Relaxed point defects in Al8C3N4 (R-3m)

Each is one defect in a periodic cell, named by the atoms that it adds and removes. Nearby atoms may have rearranged, and its site needn't be the most stable one. Unless it was free, the lattice is the bulk crystal's, which may come from another functional.

One interstitial H atom (Al32C12HN16), relaxed in r2SCAN with the lattice free:
61
Lattice="-3.2137 -5.5664 0 0 11.1327 0 0 -25.9764 -18.4905" pbc="T T T"
C -3.181 -25.996 -18.416
C -1.606 -17.592 -18.416
C -0.03 -14.863 -18.416
Al -1.606 -25.025 -17.517
Al -3.191 -22.279 -17.517
Al -0.02 -22.279 -17.517
Al -1.606 -19.484 -17.488
N -3.205 -22.271 -15.669
N -1.606 -19.484 -15.661
N -1.606 -13.909 -15.669
N -0.006 -11.138 -15.669
Al -3.207 -25.981 -15.02
Al -1.606 -23.194 -15.01
Al -1.606 -17.622 -15.02
Al -0.004 -14.848 -15.02
N -1.606 -17.627 -13.178
N -3.211 -14.846 -13.178
N 0 -14.846 -13.178
N -1.606 -12.062 -13.17
Al -3.213 -22.267 -12.507
Al -1.606 -19.484 -12.511
Al -3.212 -16.7 -12.507
Al -1.606 -13.918 -12.507
C -3.212 -16.7 -10.554
C -1.606 -13.918 -10.554
C -3.213 -11.134 -10.554
C -1.606 -8.351 -10.557
Al -3.213 -14.845 -10.174
Al -1.606 -12.062 -10.176
Al -3.212 -9.278 -10.174
Al -1.606 -6.496 -10.174
Al -3.212 -16.7 -8.338
Al -1.606 -13.917 -8.338
Al -3.213 -11.134 -8.338
Al -1.606 -8.351 -8.332
C -3.212 -14.845 -7.964
C -1.606 -12.062 -7.965
C -3.213 -9.279 -7.964
C -1.606 -6.495 -7.964
Al -3.209 -9.277 -6.006
Al -1.606 -6.499 -6.006
Al -1.606 -0.929 -6.011
Al -0.002 1.856 -6.006
N -1.606 -8.351 -5.355
N -3.208 -11.136 -5.341
N -1.606 -2.78 -5.341
N -0.003 -0.004 -5.341
Al -3.211 -5.567 -3.499
Al -1.606 -2.786 -3.499
Al -1.606 2.782 -3.504
Al 0 5.566 -3.499
N -3.187 -9.264 -2.87
N -1.606 -6.525 -2.87
N -0.024 1.869 -2.87
N -1.606 -0.929 -2.802
H -1.606 -4.64 -1.459
Al -3.094 -3.78 -1.025
Al -1.606 4.774 -1.025
Al -0.117 7.352 -1.025
Al -1.606 -0.929 -0.948
C -1.606 2.782 -0.018

One Al vacancy (Al55C21N28), relaxed in r2SCAN:
104
Lattice="6.4264 5.5654 0 -8.033 2.7827 0 -16.066 -12.986 18.4492" pbc="T T T"
C 0 5.565 0
C -4.822 2.643 0.118
C 1.487 2.854 0.118
C -3.092 5.633 0.117
Al -1.607 0.928 0.929
Al 3.219 3.583 0.88
Al -6.319 3.779 0.88
Al -3.326 3.768 0.88
Al -4.809 0.867 0.996
Al -0.058 3.731 0.996
Al -1.56 6.532 0.996
N -4.814 0.886 2.847
N -1.607 0.928 2.788
N -7.999 0.953 2.847
N -6.414 3.721 2.771
N -3.228 3.715 2.772
N -0.039 3.726 2.847
N 3.217 3.695 2.772
Al -9.636 0.001 3.41
Al -3.203 -0.029 3.425
Al -8.013 2.806 3.423
Al -4.821 2.779 3.41
Al -1.637 2.788 3.425
Al 1.604 2.785 3.41
Al -6.426 0 3.473
N -4.821 -2.781 5.283
N -9.638 0 5.284
N -6.426 0 5.328
N -3.204 -0.009 5.293
N -8.03 2.795 5.29
N -4.821 2.781 5.284
N -1.619 2.779 5.293
Al -9.645 -1.854 5.928
Al -6.43 -1.862 5.932
Al -3.212 -1.86 5.928
Al -8.037 0.936 5.931
Al -4.812 0.928 5.932
Al -1.604 0.926 5.932
Al -6.425 3.713 5.927
C -8.03 -4.64 7.919
C -12.854 -1.857 7.914
C -9.641 -1.854 7.917
C -6.427 -1.859 7.92
C -3.214 -1.857 7.916
C -8.035 0.934 7.919
C -4.816 0.928 7.92
Al -14.457 -2.78 8.333
Al -11.25 -2.781 8.319
Al -8.035 -2.787 8.317
Al -4.819 -2.788 8.319
Al -9.637 0.003 8.318
Al -6.43 0.002 8.307
Al -3.208 -0.001 8.318
Al -14.459 -4.636 10.193
Al -11.247 -4.64 10.158
Al -8.031 -4.638 10.197
Al -12.854 -1.857 10.201
Al -9.64 -1.855 10.16
Al -6.426 -1.855 10.158
Al -3.214 -1.855 10.164
C -12.85 -5.568 10.523
C -9.643 -5.567 10.524
C -11.241 -2.787 10.523
C -8.033 -2.777 10.523
C -4.82 -2.778 10.525
C -9.644 -0.002 10.523
C -14.459 -2.782 10.556
Al -11.237 -8.347 12.523
Al -16.065 -5.57 12.522
Al -12.857 -5.575 12.522
Al -9.646 -5.557 12.523
Al -11.242 -2.781 12.522
Al -8.038 -2.78 12.521
Al -14.46 -2.783 12.597
N -14.461 -4.678 13.121
N -8.067 -4.616 13.12
N -12.817 -1.836 13.12
N -16.066 -7.421 13.15
N -12.849 -7.429 13.151
N -9.635 -7.413 13.151
N -11.256 -4.638 13.151
Al -19.33 -7.451 15.01
Al -16.066 -7.421 15.023
Al -12.854 -7.424 15.025
Al -9.636 -7.42 15.025
Al -7.982 -4.667 15.01
Al -14.46 -4.579 15.01
Al -11.249 -4.636 15.025
N -14.459 -2.783 15.414
N -17.671 -8.346 15.645
N -14.462 -8.348 15.645
N -11.242 -8.35 15.637
N -16.065 -5.568 15.645
N -12.856 -5.569 15.638
N -9.641 -5.561 15.638
Al -16.015 -11.092 17.486
Al -14.457 -8.412 17.496
Al -11.238 -8.412 17.486
Al -17.729 -8.319 17.495
Al -16.012 -5.531 17.496
Al -12.913 -5.541 17.487
C -16.046 -12.957 18.432
C -17.708 -10.201 18.432
C -12.837 -7.453 18.432
